Relaxed crystal structures

Sr2HfZrO6 (P21/c), relaxed in r2SCAN:
{"group": "P2_1/c", "cell": {"a": 5.781, "b": 5.819, "c": 10.023, "beta": 125.24}, "sites": [["Sr", "4e", 0.2437, 0.0286, 0.75], ["Zr", "2a", 0, 0, 0], ["Hf", "2d", 0.5, 0, 0.5], ["O", "4e", 0.1791, 0.2153, 0.4622], ["O", "4e", 0.2472, 0.717, 0.4621], ["O", "4e", 0.323, 0.017, 0.251]]}

Sr2HfTiO6 (P21/c), relaxed in r2SCAN:
{"group": "P2_1/c", "cell": {"a": 5.668, "b": 5.653, "c": 9.782, "beta": 125.33}, "sites": [["Sr", "4e", 0.2465, 0.0119, 0.7496], ["Ti", "2a", 0, 0, 0], ["Hf", "2d", 0.5, 0, 0.5], ["O", "4e", 0.1984, 0.2387, 0.4725], ["O", "4e", 0.2329, 0.7264, 0.4725], ["O", "4e", 0.2962, 0.0051, 0.2433]]}

Sr2TiSnO6 (P21/c), relaxed in r2SCAN:
{"group": "P2_1/c", "cell": {"a": 5.641, "b": 5.62, "c": 9.732, "beta": 125.36}, "sites": [["Sr", "4e", 0.2471, 0.0106, 0.7498], ["Ti", "2a", 0, 0, 0], ["Sn", "2d", 0.5, 0, 0.5], ["O", "4e", 0.2017, 0.2395, 0.4734], ["O", "4e", 0.2335, 0.7287, 0.4736], ["O", "4e", 0.2951, 0.0041, 0.2442]]}

Sr2HfZrO6 (P21/m), relaxed in r2SCAN:
{"group": "P2_1/m", "cell": {"a": 5.819, "b": 8.186, "c": 5.781, "beta": 90}, "sites": [["Sr", "2e", 0.9712, 0.25, 0.5063], ["Sr", "2e", 0.4715, 0.25, 0.994], ["Zr", "2a", 0, 0, 0], ["Hf", "2d", 0.5, 0, 0.5], ["O", "2e", 0.0176, 0.25, 0.0728], ["O", "2e", 0.5167, 0.25, 0.4287], ["O", "4f", 0.217, 0.4622, 0.7148], ["O", "4f", 0.7151, 0.462, 0.7831]]}

Sr2HfZrO6 (I4/m), relaxed in r2SCAN:
{"group": "I4/m", "cell": {"a": 5.757, "c": 8.326}, "sites": [["Sr", "4d", 0, 0.5, 0.25], ["Zr", "2a", 0, 0, 0], ["Hf", "2b", 0, 0, 0.5], ["O", "4e", 0, 0, 0.2509], ["O", "8h", 0.1948, 0.3071, 0]]}
